Relaxed point defects in NaSe (P63/mmc)

Each is one defect in a periodic cell, named by the atoms that it adds and removes. Nearby atoms may have rearranged, and its site needn't be the most stable one. Unless it was free, the lattice is the bulk crystal's, which may come from another functional.

One Se vacancy (Na28Se27, charge -2), loosely relaxed in r2SCAN+rVV10:
55
Lattice="4.6266 0 -10.6649 2.3133 12.0201 0 11.5664 4.0067 0" pbc="T T T"
Na 13.731 8.007 -10.659
Na 16.199 4.268 -10.601
Na 9.262 8.027 -10.65
Se 16.225 8.858 -9.696
Se 11.562 9.427 -9.28
Se 13.803 5.232 -9.209
Se 9.261 5.376 -9.207
Se 6.89 9.197 -9.226
Se 13.932 13.17 -9.204
Se 6.921 1.349 -9.061
Na 16.189 14.589 -8.055
Na 9.303 2.616 -8.018
Na 6.633 6.297 -7.974
Na 14.199 10.356 -7.967
Na 9.217 10.623 -8.022
Na 11.565 6.658 -7.923
Na 4.593 2.816 -7.816
Se 13.857 5.228 -6.76
Se 9.238 5.251 -6.775
Se 6.959 9.161 -6.786
Se 11.59 9.364 -6.845
Se 13.918 13.237 -6.762
Se 9.247 13.222 -6.619
Se 4.604 5.184 -6.169
Na 6.867 11.87 -5.453
Na 11.616 12.029 -5.354
Na 6.98 4.034 -5.273
Na 11.555 4.009 -5.317
Na 4.665 7.936 -5.281
Na 9.368 7.946 -5.345
Na 13.771 7.991 -5.312
Se 11.618 6.597 -4.04
Se 9.21 10.845 -3.984
Se 13.854 10.854 -3.857
Se 9.221 2.777 -3.825
Se 7.059 6.792 -3.789
Se 4.623 10.777 -3.837
Na 4.628 5.311 -3.057
Na 11.56 9.469 -2.781
Na 2.207 1.511 -2.585
Na 9.427 5.545 -2.578
Na 6.911 9.413 -2.635
Na 9.26 13.438 -2.64
Na 13.867 13.487 -2.596
Se 4.631 2.726 -1.858
Se 9.185 10.754 -1.541
Se 6.925 6.697 -1.365
Se 2.353 6.848 -1.432
Se 4.611 10.812 -1.392
Se 11.593 14.838 -1.381
Se 11.608 7.271 -1.195
Na 2.616 4.027 -0.168
Na 6.731 3.91 -0.128
Na 6.93 12.27 -0.125
Na 11.549 11.787 -0.03

One Se vacancy (Na28Se27, charge -1, atomic moments summing to 0.6 μB), loosely relaxed in r2SCAN+rVV10:
55
Lattice="4.6266 0 -10.6649 2.3133 12.0201 0 11.5664 4.0067 0" pbc="T T T"
Na 16.156 4.073 -10.637
Na 9.256 8.036 -10.628
Na 13.905 8.037 -10.643
Na 16.203 11.938 -10.63
Se 16.247 9.214 -9.465
Se 6.883 1.339 -9.151
Se 13.831 5.307 -9.177
Se 9.242 5.372 -9.207
Se 6.924 9.325 -9.211
Se 11.578 9.416 -9.229
Se 13.913 13.294 -9.213
Na 9.259 2.657 -8.052
Na 6.781 6.515 -8.014
Na 11.56 6.681 -8.002
Na 14.068 10.535 -7.981
Na 9.248 10.682 -8
Na 16.176 14.654 -7.991
Na 4.608 2.786 -7.94
Se 9.266 5.304 -6.768
Se 6.938 9.285 -6.77
Se 11.57 9.33 -6.789
Se 13.872 13.294 -6.771
Se 13.863 5.288 -6.726
Se 9.264 13.312 -6.707
Se 4.634 5.264 -6.421
Na 6.915 11.948 -5.377
Na 6.958 4.042 -5.31
Na 11.561 3.962 -5.324
Na 4.632 7.95 -5.321
Na 9.27 8.003 -5.347
Na 13.863 8.043 -5.28
Na 11.587 11.987 -5.342
Se 9.222 2.71 -3.862
Se 11.601 6.659 -3.934
Se 4.634 10.717 -3.853
Se 9.225 10.749 -3.921
Se 13.854 10.756 -3.854
Se 6.991 6.738 -3.798
Na 4.638 5.37 -2.828
Na 2.33 1.361 -2.69
Na 9.262 13.374 -2.652
Na 9.262 5.367 -2.618
Na 6.947 9.389 -2.582
Na 11.559 9.402 -2.56
Na 13.873 13.407 -2.612
Se 4.634 2.713 -1.966
Se 11.59 6.742 -1.455
Se 9.226 10.729 -1.476
Se 2.346 6.741 -1.417
Se 6.973 6.7 -1.357
Se 4.631 10.737 -1.405
Se 11.561 14.708 -1.414
Na 2.469 3.953 -0.154
Na 6.723 3.903 -0.14
Na 6.941 12.283 -0.128

One interstitial Se atom (Na28Se29, charge +2), relaxed in r2SCAN+rVV10:
57
Lattice="4.6266 0 -10.6649 2.3133 12.0201 0 11.5664 4.0067 0" pbc="T T T"
Se 9.187 2.653 -9.362
Se 13.892 5.318 -9.283
Se 16.154 9.398 -9.291
Se 7.001 1.33 -9.158
Se 9.212 5.229 -9.175
Se 11.503 9.278 -9.239
Se 6.92 9.384 -9.232
Se 13.775 13.371 -9.161
Na 4.54 2.737 -7.994
Na 6.841 6.722 -8.011
Na 11.643 6.662 -7.985
Na 13.82 10.578 -8.01
Na 16.232 14.724 -7.981
Na 9.253 10.568 -7.942
Se 13.886 5.325 -6.834
Se 4.6 5.351 -6.85
Se 9.232 5.471 -6.796
Se 6.921 9.33 -6.788
Se 11.564 9.291 -6.794
Se 9.09 13.273 -6.786
Se 13.984 13.251 -6.779
Na 9.239 2.648 -6.632
Na 13.907 7.997 -5.364
Na 6.788 4.112 -5.277
Na 4.696 7.96 -5.32
Na 9.254 8.094 -5.307
Na 6.85 11.961 -5.32
Na 11.706 4.087 -5.24
Na 11.564 11.835 -5.237
Se 4.631 2.638 -4.066
Se 9.262 2.672 -3.88
Se 6.968 6.707 -3.914
Se 11.576 6.716 -3.943
Se 4.626 10.658 -3.906
Se 9.222 10.713 -3.9
Se 13.924 10.669 -3.946
Na 2.312 1.338 -2.756
Na 4.647 5.322 -2.743
Na 9.255 5.365 -2.731
Na 11.572 9.34 -2.725
Na 6.949 9.351 -2.69
Na 13.901 13.329 -2.726
Na 9.239 13.351 -2.743
Se 4.618 2.645 -1.613
Se 11.533 6.642 -1.505
Se 2.343 6.671 -1.509
Se 6.935 6.697 -1.476
Se 4.604 10.689 -1.472
Se 9.318 10.667 -1.464
Se 11.586 14.665 -1.46
Na 2.151 4.063 -0.237
Na 7.035 4.066 -0.214
Na 6.959 11.839 -0.209
Na 11.526 3.984 -0.122
Na 9.241 8 -0.054
Na 4.599 8.071 -0.125
Na 11.645 11.985 -0.124

One interstitial Se atom (Na28Se29, charge -2), loosely relaxed in r2SCAN+rVV10:
57
Lattice="4.6266 0 -10.6649 2.3133 12.0201 0 11.5664 4.0067 0" pbc="T T T"
Na 7.159 3.754 -10.594
Na 15.829 3.936 -10.598
Na 11.357 4.199 -10.593
Se 12.49 13.773 -9.615
Se 14.899 13.639 -9.539
Se 6.73 1.141 -9.358
Se 9.058 5.656 -9.33
Se 16.174 9.253 -9.323
Se 13.699 5.409 -9.162
Se 11.598 9.339 -9.25
Se 6.7 9.449 -9.065
Na 13.891 10.978 -8.146
Na 4.568 2.649 -8.008
Na 11.447 6.746 -8.006
Na 6.789 6.759 -8.019
Na 9.227 10.635 -8.03
Na 16.168 14.821 -7.42
Na 9.389 2.618 -7.112
Se 4.555 5.344 -6.89
Se 9.166 5.395 -6.899
Se 9.197 13.309 -6.935
Se 11.533 9.415 -6.813
Se 13.817 5.529 -6.725
Se 7.001 9.393 -6.645
Se 14.042 13.206 -6.433
Na 6.818 4.018 -5.415
Na 9.28 7.949 -5.353
Na 13.837 8.217 -5.362
Na 11.564 4.008 -5.269
Na 11.622 12.08 -5.314
Na 6.953 12.176 -5.313
Na 4.649 7.96 -5.244
Se 9.144 2.868 -4.177
Se 4.459 2.789 -4.131
Se 9.273 10.665 -3.993
Se 6.954 6.692 -3.895
Se 11.536 6.673 -3.889
Se 4.683 10.726 -3.821
Se 13.891 10.845 -3.745
Na 9.309 13.425 -2.965
Na 13.655 13.573 -2.991
Na 6.938 9.336 -2.785
Na 2.354 1.422 -2.707
Na 4.676 5.206 -2.69
Na 11.64 9.269 -2.682
Na 9.16 5.188 -2.643
Se 9.282 10.554 -1.557
Se 4.844 2.432 -1.507
Se 6.874 6.746 -1.458
Se 11.527 6.579 -1.448
Se 4.354 10.762 -1.412
Se 2.454 6.373 -1.335
Se 11.17 14.416 -1.1
Na 6.788 11.703 -0.331
Na 11.744 11.692 -0.264
Na 4.466 8.166 -0.073
Na 9.238 7.955 -0.016

One interstitial Se atom (Na28Se29, charge +1, atomic moments summing to 0.6 μB), loosely relaxed in r2SCAN+rVV10:
57
Lattice="4.6266 0 -10.6649 2.3133 12.0201 0 11.5664 4.0067 0" pbc="T T T"
Na 11.668 12.12 -10.636
Se 8.361 3.084 -9.445
Se 13.873 5.285 -9.333
Se 16.124 9.375 -9.302
Se 6.846 1.015 -9.176
Se 9.371 5.505 -9.185
Se 6.977 9.304 -9.214
Se 11.587 9.351 -9.189
Se 13.988 13.297 -9.122
Na 4.664 2.667 -8.075
Na 6.911 6.615 -8.054
Na 11.764 6.708 -7.973
Na 13.905 10.638 -7.979
Na 16.265 14.654 -8.025
Na 9.28 10.42 -7.885
Na 9.376 2.566 -7.042
Se 4.67 5.269 -6.864
Se 13.987 5.285 -6.894
Se 9.402 5.446 -6.791
Se 6.925 9.236 -6.77
Se 9.172 13.127 -6.784
Se 11.658 9.284 -6.745
Se 14.048 13.248 -6.692
Na 13.989 7.943 -5.389
Na 6.904 4.047 -5.313
Na 11.747 4.037 -5.303
Na 4.684 7.925 -5.316
Na 9.251 8.058 -5.303
Na 6.877 11.942 -5.317
Na 11.575 11.897 -5.255
Se 4.691 2.625 -4.084
Se 9.283 2.676 -3.955
Se 11.56 6.711 -3.986
Se 6.948 6.725 -3.874
Se 9.216 10.727 -3.866
Se 13.899 10.669 -3.933
Se 4.645 10.65 -3.829
Na 2.309 1.348 -2.759
Na 11.529 9.381 -2.787
Na 4.635 5.323 -2.748
Na 9.195 5.324 -2.733
Na 9.178 13.389 -2.708
Na 13.889 13.401 -2.705
Na 6.956 9.365 -2.594
Se 4.433 2.757 -1.551
Se 11.446 6.616 -1.558
Se 2.337 6.8 -1.509
Se 11.489 14.68 -1.518
Se 6.912 6.644 -1.435
Se 9.288 10.699 -1.428
Se 4.659 10.758 -1.392
Na 1.937 4.214 -0.479
Na 4.655 8.109 -0.077
Na 13.779 15.945 -0.125
Na 6.84 3.883 0
Na 9.216 8.002 -0.036
Na 11.591 12.044 -0.025

One interstitial Se atom (Na28Se29, charge -1, atomic moments summing to 0.6 μB), loosely relaxed in r2SCAN+rVV10:
57
Lattice="4.6266 0 -10.6649 2.3133 12.0201 0 11.5664 4.0067 0" pbc="T T T"
Na 7.069 3.934 -10.633
Na 11.401 4.009 -10.584
Se 11.697 13.539 -9.44
Se 6.686 1.341 -9.273
Se 11.605 9.263 -9.276
Se 16.18 9.37 -9.321
Se 13.813 5.372 -9.182
Se 9.177 5.522 -9.23
Se 6.953 9.416 -9.155
Se 14.291 13.511 -9.158
Na 9.335 10.722 -8.071
Na 13.842 10.797 -8.125
Na 11.525 6.711 -8.012
Na 6.879 6.772 -8.019
Na 4.49 2.785 -7.927
Na 16.387 14.864 -7.865
Na 9.266 2.817 -7.086
Se 6.78 1.357 -6.869
Se 4.584 5.438 -6.877
Se 9.195 5.542 -6.791
Se 11.61 9.423 -6.839
Se 13.808 5.465 -6.739
Se 7.052 9.429 -6.713
Se 14.072 13.388 -6.746
Na 11.557 12.053 -5.369
Na 6.834 4.043 -5.318
Na 11.591 4.054 -5.277
Na 4.674 8.013 -5.337
Na 9.309 8.073 -5.322
Na 13.886 8.092 -5.339
Na 6.891 12.151 -5.309
Se 9.227 2.698 -4.178
Se 4.576 2.756 -4.035
Se 9.224 10.719 -3.973
Se 6.98 6.66 -3.903
Se 11.541 6.667 -3.879
Se 4.609 10.669 -3.92
Se 13.886 10.746 -3.908
Na 6.925 9.288 -2.832
Na 9.327 13.455 -2.763
Na 2.343 1.351 -2.737
Na 4.638 5.237 -2.685
Na 11.635 9.294 -2.695
Na 13.621 13.419 -2.696
Na 9.215 5.134 -2.647
Se 2.362 6.596 -1.468
Se 6.902 6.656 -1.461
Se 4.441 10.605 -1.498
Se 9.359 10.553 -1.547
Se 4.655 2.386 -1.41
Se 11.577 6.608 -1.44
Se 11.398 14.62 -1.144
Na 6.919 11.528 -0.517
Na 9.262 7.926 -0.061
Na 11.659 11.961 -0.068
Na 11.385 3.95 -0.028
Na 4.577 8.044 -0.032

Na in place of one Se atom (Na29Se27, charge -1), relaxed in r2SCAN+rVV10:
56
Lattice="4.6266 0 -10.6649 2.3133 12.0201 0 11.5664 4.0067 0" pbc="T T T"
Na 9.267 8.04 -10.641
Na 4.649 0.182 -10.548
Se 16.187 9.309 -9.798
Se 6.924 9.362 -9.275
Se 11.581 9.428 -9.313
Se 9.216 5.397 -9.222
Se 13.883 13.297 -9.207
Se 13.905 5.344 -9.051
Se 6.868 1.441 -8.982
Na 4.579 3.062 -8.131
Na 9.232 10.638 -8.081
Na 16.157 14.605 -8.072
Na 9.273 2.642 -7.997
Na 6.558 6.201 -7.975
Na 11.603 6.722 -8.024
Na 14.272 10.377 -7.971
Se 6.922 8.888 -6.889
Se 11.58 9.427 -6.884
Se 9.392 5.31 -6.798
Se 13.897 13.175 -6.767
Se 13.922 5.185 -6.602
Se 9.114 13.121 -6.538
Se 4.645 4.919 -5.981
Na 6.824 11.388 -5.624
Na 11.561 3.866 -5.338
Na 4.626 7.824 -5.299
Na 9.399 8.066 -5.34
Na 11.558 12.047 -5.326
Na 7.232 4.248 -5.24
Na 13.594 8.239 -5.227
Na 4.63 2.378 -4.819
Se 11.613 6.531 -3.99
Se 9.167 10.956 -4.015
Se 13.777 10.889 -3.889
Se 9.234 2.758 -3.76
Se 7.117 6.884 -3.81
Se 4.603 10.74 -3.814
Na 4.652 5.405 -2.964
Na 9.301 5.426 -2.577
Na 6.935 9.459 -2.611
Na 13.865 13.473 -2.576
Na 2.238 1.334 -2.536
Na 9.326 13.444 -2.514
Na 11.597 9.535 -2.271
Se 4.598 2.717 -1.947
Se 9.191 10.795 -1.568
Se 2.441 6.833 -1.478
Se 11.567 6.839 -1.543
Se 6.958 6.743 -1.383
Se 4.633 10.731 -1.363
Se 11.593 14.811 -1.311
Na 2.445 4.051 -0.195
Na 6.697 3.96 -0.113
Na 9.234 8.078 -0.065
Na 6.932 12.244 -0.079
Na 11.593 12 -0.009

Se in place of one Na atom (Na27Se29, charge +1), loosely relaxed in r2SCAN+rVV10:
56
Lattice="4.6266 0 -10.6649 2.3133 12.0201 0 11.5664 4.0067 0" pbc="T T T"
Na 11.372 4.155 -10.572
Na 16.21 11.793 -10.608
Se 17.526 15.42 -10.19
Se 7.141 9.101 -9.451
Se 13.732 5.661 -9.388
Se 11.616 9.401 -9.253
Se 6.806 1.289 -9.23
Se 16.209 9.318 -9.166
Se 13.813 13.379 -9.207
Se 9.16 5.354 -9.142
Na 9.282 10.7 -8.088
Na 4.613 2.661 -8.039
Na 9.168 2.659 -8.018
Na 11.419 6.764 -7.953
Na 13.889 10.677 -7.974
Na 6.894 6.561 -7.888
Na 16.065 14.659 -7.843
Se 6.923 9.345 -7.058
Se 13.824 5.351 -6.999
Se 11.546 9.376 -6.808
Se 9.254 13.335 -6.781
Se 13.831 13.328 -6.76
Se 4.589 5.294 -6.724
Se 9.229 5.328 -6.693
Na 6.948 12.073 -5.432
Na 6.946 3.965 -5.3
Na 11.577 4.041 -5.317
Na 4.656 7.984 -5.341
Na 9.264 8.033 -5.348
Na 13.85 8.027 -5.341
Na 11.599 12.032 -5.347
Se 4.706 10.693 -4.066
Se 9.315 10.713 -3.98
Se 4.586 2.721 -3.906
Se 7.011 6.641 -3.911
Se 11.594 6.747 -3.936
Se 13.941 10.733 -3.871
Se 11.628 14.719 -3.368
Na 7.037 9.341 -2.784
Na 9.112 13.308 -2.831
Na 4.688 5.364 -2.697
Na 11.639 9.412 -2.715
Na 2.277 1.308 -2.628
Na 9.403 5.429 -2.578
Na 14.042 13.377 -2.633
Se 4.778 10.643 -1.616
Se 4.665 2.681 -1.465
Se 7.101 6.678 -1.48
Se 11.644 6.788 -1.494
Se 9.292 10.769 -1.54
Se 2.416 6.73 -1.43
Se 11.268 14.52 -0.947
Na 4.873 7.988 -0.145
Na 9.345 8.218 -0.116
Na 6.892 12.037 -0.059
Na 2.321 3.989 -0.019

Se in place of one Na atom (Na27Se29, charge +3), relaxed in r2SCAN+rVV10:
56
Lattice="4.6266 0 -10.6649 2.3133 12.0201 0 11.5664 4.0067 0" pbc="T T T"
Se 16.184 4.01 -10.654
Na 11.5 4.08 -10.65
Na 9.227 7.941 -10.645
Se 6.799 1.212 -9.395
Se 14.028 5.245 -9.307
Se 6.859 9.518 -9.304
Se 11.583 9.245 -9.184
Se 16.227 9.403 -9.242
Se 13.743 13.383 -9.222
Se 9.239 5.336 -9.126
Na 4.625 2.783 -8.002
Na 9.333 10.577 -7.972
Na 13.866 10.67 -7.998
Na 16.041 14.623 -7.976
Na 9.225 2.699 -7.939
Na 6.933 6.632 -7.927
Na 11.518 6.655 -7.902
Se 9.177 13.288 -6.989
Se 13.924 5.303 -6.904
Se 6.907 9.374 -6.903
Se 4.616 5.365 -6.799
Se 13.803 13.319 -6.773
Se 9.234 5.326 -6.686
Se 11.592 9.301 -6.737
Na 11.584 11.978 -5.354
Na 6.901 4.045 -5.335
Na 11.549 3.969 -5.319
Na 4.553 7.985 -5.347
Na 9.248 8.013 -5.337
Na 13.936 8.036 -5.338
Na 6.943 12.047 -5.349
Se 9.253 10.7 -3.985
Se 4.686 2.702 -3.903
Se 6.898 6.723 -3.94
Se 13.866 10.649 -3.879
Se 11.579 6.645 -3.766
Se 4.557 10.718 -3.757
Se 9.311 2.737 -3.668
Na 6.962 9.371 -2.785
Na 2.444 1.398 -2.71
Na 4.626 5.35 -2.678
Na 9.155 5.449 -2.691
Na 11.539 9.384 -2.742
Na 13.859 13.227 -2.68
Na 9.264 13.322 -2.741
Se 4.744 2.637 -1.453
Se 6.898 6.784 -1.492
Se 9.238 10.685 -1.543
Se 11.627 6.495 -1.365
Se 2.254 6.611 -1.432
Se 4.443 10.778 -1.353
Se 11.709 14.815 -1.263
Na 2.384 4.028 -0.003
Na 9.252 8.072 -0.016
Na 6.987 11.944 -0.015
Na 11.471 11.986 -0.004

Se in place of one Na atom (Na27Se29, charge -1), loosely relaxed in r2SCAN+rVV10:
56
Lattice="4.6266 0 -10.6649 2.3133 12.0201 0 11.5664 4.0067 0" pbc="T T T"
Na 4.649 0.067 -10.554
Na 6.903 3.897 -10.638
Na 11.534 4.034 -10.621
Na 9.219 7.964 -10.641
Na 11.61 11.936 -10.607
Se 16.202 9.496 -9.794
Se 7 1.252 -9.205
Se 9.16 5.313 -9.2
Se 13.852 5.273 -9.221
Se 6.944 9.322 -9.221
Se 11.61 9.264 -9.241
Se 13.861 13.335 -9.212
Na 9.23 2.63 -7.983
Se 4.51 3.993 -7.992
Na 6.749 6.598 -8.008
Na 11.548 6.6 -8.005
Na 9.308 10.629 -7.989
Na 14.051 10.558 -7.994
Na 16.188 14.653 -8.011
Se 9.182 5.313 -6.765
Se 13.82 5.254 -6.787
Se 6.958 9.337 -6.781
Se 11.639 9.274 -6.803
Se 9.279 13.269 -6.772
Se 13.882 13.276 -6.773
Se 4.665 5.49 -6.205
Na 11.535 3.967 -5.373
Na 9.244 8.008 -5.368
Na 11.578 11.96 -5.368
Na 6.94 12.107 -5.426
Na 6.91 3.902 -5.336
Na 13.927 7.925 -5.344
Na 4.649 8.207 -5.237
Se 11.569 6.645 -4.003
Se 9.227 10.717 -3.983
Se 9.248 2.657 -3.897
Se 13.924 10.741 -3.881
Se 4.628 10.764 -3.861
Se 4.636 2.623 -3.762
Se 6.91 6.704 -3.838
Na 4.612 5.312 -2.685
Na 9.225 5.366 -2.733
Na 11.591 9.305 -2.675
Na 6.955 9.381 -2.658
Na 9.27 13.343 -2.66
Na 2.333 1.324 -2.627
Na 13.879 13.396 -2.643
Se 11.567 6.6 -1.561
Se 9.313 10.669 -1.536
Se 11.568 14.787 -1.451
Se 2.266 6.705 -1.44
Se 6.938 6.711 -1.395
Se 4.641 10.662 -1.412
Se 4.644 2.608 -1.314
Na 11.552 12.206 -0.081
Na 9.289 7.924 -0.012

Se in place of one Na atom (Na27Se29, charge -3), loosely relaxed in r2SCAN+rVV10:
56
Lattice="4.6266 0 -10.6649 2.3133 12.0201 0 11.5664 4.0067 0" pbc="T T T"
Na 7.042 4.064 -10.627
Na 13.804 7.769 -10.647
Na 16.413 11.688 -10.394
Se 9.333 5.498 -9.336
Se 11.634 9.421 -9.28
Se 7.182 1.415 -9.24
Se 13.973 5.013 -9.25
Se 16.151 9.062 -9.221
Se 14.351 13.408 -9.232
Se 6.975 9.18 -9.055
Na 9.199 10.703 -8.206
Na 4.554 2.384 -8.071
Na 11.657 6.601 -7.982
Na 13.941 10.679 -8.009
Na 7.019 6.531 -7.911
Na 9.453 2.493 -7.814
Na 16.318 14.693 -7.735
Se 9.301 5.097 -6.855
Se 4.649 5.277 -6.79
Se 11.54 9.347 -6.839
Se 9.159 13.202 -6.828
Se 7.012 9.183 -6.623
Se 13.931 13.141 -6.624
Se 13.79 5.494 -6.491
Na 6.891 3.924 -5.491
Na 9.358 7.935 -5.403
Na 11.644 3.93 -5.323
Na 13.832 8.139 -5.321
Na 6.756 12.048 -5.263
Na 11.555 12.205 -5.333
Na 4.592 8.089 -5.225
Se 9.212 2.931 -4.306
Se 6.904 6.831 -3.974
Se 9.239 10.768 -3.977
Se 4.454 2.726 -3.87
Se 11.622 6.842 -3.821
Se 13.849 10.952 -3.829
Se 4.6 10.676 -3.697
Na 9.259 13.562 -3.125
Na 9.216 5.409 -3.013
Na 4.61 5.39 -2.71
Na 11.626 9.524 -2.683
Na 7.019 9.401 -2.625
Na 2.164 1.332 -2.458
Na 13.594 13.718 -2.535
Se 6.893 6.673 -1.531
Se 9.335 10.789 -1.533
Se 4.605 2.751 -1.431
Se 2.446 6.745 -1.39
Se 11.574 6.982 -1.383
Se 4.858 10.714 -1.276
Se 10.956 13.982 -1.021
Se 10.017 3.919 -0.823
Na 6.931 4.061 -0.015
Na 4.674 8.092 -0.011
Na 7.232 12.188 -0.018

Se in place of one Na atom (Na27Se29, charge +2, atomic moments summing to 0.7 μB), relaxed in r2SCAN+rVV10:
56
Lattice="4.6266 0 -10.6649 2.3133 12.0201 0 11.5664 4.0067 0" pbc="T T T"
Na 6.982 4.019 -10.655
Se 16.178 4.005 -10.663
Na 11.491 4.106 -10.591
Na 13.847 8.059 -10.611
Se 6.765 1.218 -9.432
Se 6.88 9.545 -9.404
Se 13.741 13.397 -9.251
Se 11.531 9.299 -9.196
Se 16.188 9.403 -9.236
Se 9.16 5.358 -9.128
Se 13.719 5.447 -9.077
Na 4.514 2.727 -8.021
Na 9.215 2.697 -7.961
Na 9.294 10.623 -8.016
Na 13.837 10.69 -8.008
Na 16.059 14.757 -8.006
Na 6.882 6.673 -7.946
Na 11.418 6.706 -7.874
Se 6.883 9.426 -6.985
Se 9.152 13.316 -7.01
Se 4.574 5.35 -6.794
Se 13.833 13.346 -6.806
Se 9.159 5.334 -6.684
Se 13.778 5.377 -6.678
Se 11.543 9.359 -6.747
Na 4.6 7.989 -5.364
Na 6.958 12.049 -5.373
Na 6.871 4.011 -5.339
Na 11.525 3.978 -5.312
Na 9.243 8.007 -5.33
Na 13.893 8.034 -5.304
Na 11.625 12.014 -5.33
Se 4.708 10.644 -3.999
Se 9.324 10.687 -3.987
Se 4.657 2.676 -3.867
Se 6.938 6.662 -3.922
Se 13.914 10.671 -3.877
Se 9.333 2.707 -3.662
Se 11.602 6.593 -3.685
Na 7.06 9.311 -2.79
Na 2.433 1.261 -2.673
Na 4.651 5.33 -2.659
Na 9.184 5.398 -2.66
Na 11.604 9.347 -2.725
Na 9.273 13.322 -2.712
Na 13.967 13.298 -2.661
Se 4.761 10.575 -1.595
Se 6.953 6.72 -1.472
Se 9.322 10.662 -1.544
Se 4.745 2.622 -1.421
Se 2.299 6.618 -1.434
Se 11.605 6.47 -1.271
Se 11.72 14.805 -1.241
Na 4.643 7.961 -0.059
Na 6.988 11.913 -0.074
Na 11.503 11.998 -0.016

Se in place of one Na atom (Na27Se29, charge -2, atomic moments summing to 0.6 μB), loosely relaxed in r2SCAN+rVV10:
56
Lattice="4.6266 0 -10.6649 2.3133 12.0201 0 11.5664 4.0067 0" pbc="T T T"
Na 11.691 4.031 -10.64
Na 7.077 4.076 -10.593
Na 11.679 12.082 -10.642
Na 16.268 11.82 -10.494
Se 14.083 5.178 -9.3
Se 11.554 9.383 -9.268
Se 7.081 1.424 -9.228
Se 9.385 5.366 -9.229
Se 16.171 9.164 -9.213
Se 14.05 13.339 -9.167
Se 6.95 9.15 -9.133
Na 9.132 10.733 -8.204
Na 4.573 2.492 -7.976
Na 11.702 6.638 -7.976
Na 13.885 10.641 -8.009
Na 16.302 14.751 -7.979
Na 9.334 2.632 -7.896
Na 6.954 6.559 -7.936
Se 4.617 5.302 -6.773
Se 9.269 5.282 -6.786
Se 11.53 9.362 -6.827
Se 9.215 13.269 -6.801
Se 6.955 9.259 -6.698
Se 13.887 13.269 -6.729
Se 13.768 5.422 -6.516
Na 6.883 3.887 -5.4
Na 9.294 8.027 -5.388
Na 11.537 12.064 -5.373
Na 11.617 3.971 -5.272
Na 13.83 8.021 -5.284
Na 4.591 8.081 -5.302
Na 6.798 12.054 -5.303
Se 9.218 2.667 -4.129
Se 6.853 6.733 -3.982
Se 9.219 10.733 -3.934
Se 13.878 10.8 -3.878
Se 4.513 2.672 -3.805
Se 11.574 6.782 -3.765
Se 4.646 10.665 -3.774
Na 9.124 5.319 -3.127
Na 9.252 13.434 -2.797
Na 4.595 5.346 -2.69
Na 6.995 9.333 -2.661
Na 11.591 9.511 -2.695
Na 2.208 1.273 -2.465
Na 13.797 13.581 -2.506
Se 6.915 6.629 -1.535
Se 9.289 10.728 -1.484
Se 4.661 2.706 -1.366
Se 2.377 6.758 -1.436
Se 11.679 6.992 -1.345
Se 4.807 10.604 -1.34
Se 11.391 14.349 -1.135
Se 10.4 4.391 -0.924
Na 9.208 7.848 -0.029
Na 4.675 7.989 -0.004
